Relaxed structures: P6/mmm HfB2(0001) on P63/mmc Hf(0001)

1 cell of HfB2(0001) on 1 of Hf(0001), with [2-1-10] along [11-20]; the film is strained by +1.6% and +1.6% in the plane and −0.4% along its normal. The learned potential PET-MAD placed the film on the substrate, for up to three pairs of terminations. DFT then relaxed up to 6 Å on each side of the interface, with the rest of the substrate held and the rest of the film rigid, and the same atoms of each slab alone.

The interface (8 B and 9 Hf atoms), relaxed in r2SCAN+rVV10:
17
Lattice="3.1827 0 0 -1.5914 2.7563 0 0 0 38.4" pbc="T T F"
Hf 1.588 0.919 7.304
Hf -0.001 1.836 9.725
Hf 1.591 0.919 12.288
Hf -0.004 1.838 14.775
Hf 1.594 0.917 17.361
B 0.003 1.835 19.062
B -1.589 2.754 19.058
Hf 1.594 0.916 20.798
B 0.003 1.835 22.519
B -1.588 2.754 22.517
Hf 1.594 0.916 24.237
B 0.003 1.835 25.968
B -1.589 2.754 25.968
Hf 1.592 0.916 27.688
B 0 1.834 29.389
B 1.592 2.752 29.39
Hf 1.592 0.917 31.087

The strained slab of P6/mmm HfB2(0001) alone (8 B and 4 Hf atoms), relaxed in r2SCAN+rVV10:
12
Lattice="3.1827 0 0 -1.5914 2.7563 0 0 0 25.6" pbc="T T F"
B 0.002 1.837 6.805
B -1.583 2.753 6.805
Hf 1.596 0.917 8.4
B 0.003 1.837 10.162
B -1.586 2.754 10.162
Hf 1.596 0.918 11.889
B 0.004 1.836 13.619
B -1.587 2.755 13.619
Hf 1.594 0.918 15.339
B 0.002 1.835 17.041
B -1.59 2.753 17.041
Hf 1.594 0.919 18.739
